Relaxed crystal structures

Fe3O3(PO4) (R3m), relaxed in HSE06:
{"group": "R3m", "cell": {"a": 8.027, "c": 6.846}, "sites": [["Fe", "9b", 0.1297, 0.8703, 0], ["P", "3a", 0, 0, 0.5905], ["O", "3a", 0, 0, 0.8207], ["O", "9b", 0.2067, 0.7933, 0.7743], ["O", "9b", 0.2287, 0.7713, 0.1939]]}

PaV3O6 (R3), relaxed in HSE06:
{"group": "R3", "cell": {"a": 5.296, "c": 14.392}, "sites": [["Pa", "3a", 0, 0, 0], ["V", "3a", 0, 0, 0.1979], ["V", "3a", 0, 0, 0.5048], ["V", "3a", 0, 0, 0.6987], ["O", "9b", 0.0464, 0.3682, 0.2663], ["O", "9b", 0.0135, 0.6591, 0.7699]]}
